Relaxed crystal structures

Tl2TeI6 (P21/c), relaxed in r2SCAN:
{"group": "P2_1/c", "cell": {"a": 7.854, "b": 8.575, "c": 13.707, "beta": 124.17}, "sites": [["Tl", "4e", 0.2854, 0.0983, 0.7524], ["Te", "2a", 0, 0, 0], ["I", "4e", 0.1601, 0.0106, 0.2539], ["I", "4e", 0.226, 0.7029, 0.0414], ["I", "4e", 0.3571, 0.186, 0.0458]]}

Tl2W3Mo3Te6 (P-6), relaxed in r2SCAN:
{"group": "P-6", "cell": {"a": 9.743, "c": 4.576}, "sites": [["Tl", "1e", "2/3", "1/3", 0], ["Tl", "1d", "1/3", "2/3", 0.5], ["Mo", "3j", 0.1695, 0.1427, 0], ["W", "3k", 0.833, 0.8594, 0.5], ["Te", "3j", 0.3045, 0.9425, 0], ["Te", "3k", 0.6937, 0.0575, 0.5]]}

Tl2Mo6Te3S3 (P-6), relaxed in r2SCAN:
{"group": "P-6", "cell": {"a": 9.388, "c": 4.494}, "sites": [["Tl", "1e", "2/3", "1/3", 0], ["Tl", "1d", "1/3", "2/3", 0.5], ["Mo", "3j", 0.1755, 0.1489, 0], ["Mo", "3k", 0.8269, 0.8541, 0.5], ["Te", "3j", 0.3197, 0.9441, 0], ["S", "3k", 0.7255, 0.0532, 0.5]]}

Tl2Mo6Te3S3 (P-62m), no spin, relaxed in r2SCAN:
{"group": "P-62m", "cell": {"a": 9.367, "c": 4.486}, "sites": [["Tl", "2c", "1/3", "2/3", 0], ["Mo", "3f", 0.1616, 0, 0], ["Mo", "3g", 0.8361, 0, 0.5], ["Te", "3g", 0.3538, 0, 0.5], ["S", "3f", 0.6958, 0, 0]]}

Tl2W6Te3S3 (P-62m), relaxed in r2SCAN:
{"group": "P-62m", "cell": {"a": 9.431, "c": 4.469}, "sites": [["Tl", "2c", "1/3", "2/3", 0], ["W", "3f", 0.1619, 0, 0], ["W", "3g", 0.8373, 0, 0.5], ["Te", "3g", 0.3566, 0, 0.5], ["S", "3f", 0.6939, 0, 0]]}

TlW2ReTe3 (P21/m), no spin, relaxed in r2SCAN:
{"group": "P2_1/m", "cell": {"a": 9.804, "b": 4.484, "c": 9.763, "beta": 119.48}, "sites": [["Tl", "2e", 0.6605, 0.25, 0.3332], ["Re", "2e", 0.1698, 0.25, 0.1461], ["W", "2e", 0.8573, 0.25, 0.0217], ["W", "2e", 0.9751, 0.25, 0.8337], ["Te", "2e", 0.3092, 0.25, 0.9509], ["Te", "2e", 0.0549, 0.25, 0.3615], ["Te", "2e", 0.6362, 0.25, 0.6879]]}

Tl2GeTeO6 (R3), relaxed in r2SCAN:
{"group": "R3", "cell": {"a": 5.106, "c": 23.309}, "sites": [["Tl", "3a", 0, 0, 0.123], ["Tl", "3a", 0, 0, 0.8941], ["Ge", "3a", 0, 0, 0.3418], ["Te", "3a", 0, 0, 0.6752], ["O", "9b", 0.3794, 0.9958, 0.9625], ["O", "9b", 0.0043, 0.6207, 0.0545]]}

TlAsO3 (R-3), no spin, relaxed in r2SCAN:
{"group": "R-3", "cell": {"a": 4.885, "c": 24.424}, "sites": [["Tl", "6c", 0, 0, 0.1101], ["As", "6c", 0, 0, 0.3333], ["O", "18f", 0, 0.3825, 0.0423]]}
